Relaxed crystal structures

CaAlSi (P63/mmc), relaxed in r2SCAN:
{"group": "P6_3/mmc", "cell": {"a": 4.191, "c": 26.361}, "sites": [["Ca", "2a", 0, 0, 0], ["Ca", "4e", 0, 0, 0.1676], ["Al", "2c", "1/3", "2/3", 0.25], ["Al", "4f", "1/3", "2/3", 0.0899], ["Si", "2d", "1/3", "2/3", 0.75], ["Si", "4f", "1/3", "2/3", 0.5786]]}

CaAlSi (P63/mmc), relaxed in PBEsol:
{"group": "P6_3/mmc", "cell": {"a": 4.182, "c": 25.661}, "sites": [["Ca", "2a", 0, 0, 0], ["Ca", "4e", 0, 0, 0.1678], ["Al", "2c", "1/3", "2/3", 0.25], ["Al", "4f", "1/3", "2/3", 0.0903], ["Si", "2d", "1/3", "2/3", 0.75], ["Si", "4f", "1/3", "2/3", 0.5783]]}

La16Al13 (P-62m), relaxed in r2SCAN:
{"group": "P-62m", "cell": {"a": 9.184, "c": 11.231}, "sites": [["La", "3f", 0.263, 0, 0], ["La", "3g", 0.7712, 0, 0.5], ["La", "4h", "1/3", "2/3", 0.3364], ["La", "6i", 0.6116, 0, 0.1643], ["Al", "2c", "1/3", "2/3", 0], ["Al", "2e", 0, 0, 0.2371], ["Al", "3g", 0.4206, 0, 0.5], ["Al", "6i", 0.2849, 0, 0.2907]]}

Hf2AuAl3 (R-3m), relaxed in r2SCAN:
{"group": "R-3m", "cell": {"a": 5.302, "c": 12.744}, "sites": [["Hf", "6c", 0, 0, 0.3768], ["Au", "3a", 0, 0, 0], ["Al", "9d", 0.5, 0, 0.5]]}
